Relaxed structures: Ama2 Sr2SnS4(010) on Fd-3m Ge(110)

1 cell of Sr2SnS4(010) on 3 of Ge(110), with [001] along [1-1-2]; the film is strained by −1.9% and −4.7% in the plane and +3.1% along its normal. The learned potential PET-MAD placed the film on the substrate, for up to three pairs of terminations. DFT then relaxed up to 6 Å on each side of the interface, with the rest of the substrate held and the rest of the film rigid, and the same atoms of each slab alone.

The strained slab of Ama2 Sr2SnS4(010) alone (32 S, 8 Sn and 16 Sr atoms), relaxed in r2SCAN+rVV10:
56
Lattice="4.0008 5.658 0 -8.0016 5.658 0 0 0 33.6" pbc="T T F"
Sr -5.256 6.754 6.719
S -2.541 5.893 6.817
S -0.092 1.308 6.864
Sr -1.05 7.916 8.29
S 0.591 5.488 8.529
Sn 2.974 5.525 8.487
S -4.426 8.834 8.512
S -5.48 5.094 9.04
Sn -3.082 5.162 9.068
S -2.36 2.961 9.371
Sr 0.655 2.821 9.466
S -0.376 0.542 10.729
S -2.196 6.61 10.765
Sr 0.836 6.603 11.52
Sr -3.277 9.34 11.473
S 1.788 3.814 12.12
S -4.526 3.366 12.259
Sr -3.117 5.392 13.518
Sn 0.85 2.487 13.846
S -1.533 2.499 13.865
S -6.359 5.899 13.869
S -0.36 5.897 14.409
Sn -1.15 8.144 14.432
S -3.532 8.159 14.412
Sr 2.886 5.389 14.757
S 1.475 3.367 16.021
S -4.214 3.815 16.157
Sr -1.27 3.732 16.798
Sr -5.27 6.559 16.801
S -0.213 0.985 17.442
S -2.526 6.195 17.581
Sr -1.117 8.221 18.839
S 0.468 5.328 19.187
Sn 2.851 5.316 19.168
S -4.358 8.728 19.19
S -2.36 3.068 19.731
S -5.533 5.33 19.734
Sn -3.15 5.315 19.754
Sr 0.885 2.561 20.079
S -0.525 0.538 21.343
S -2.213 6.644 21.479
Sr 0.727 6.519 22.124
Sr -3.172 9.429 22.076
S 1.799 3.785 22.834
S -4.382 3.376 22.869
Sr -3.345 5.653 24.131
S -6.355 5.794 24.226
Sn 0.916 2.334 24.529
S -1.481 2.259 24.564
S -0.429 6.006 25.086
S -3.409 8.321 25.069
Sn -1.027 8.357 25.111
Sr 2.952 5.084 25.31
S -4.09 4.141 26.733
S 1.455 3.064 26.78
Sr -1.253 3.929 26.881
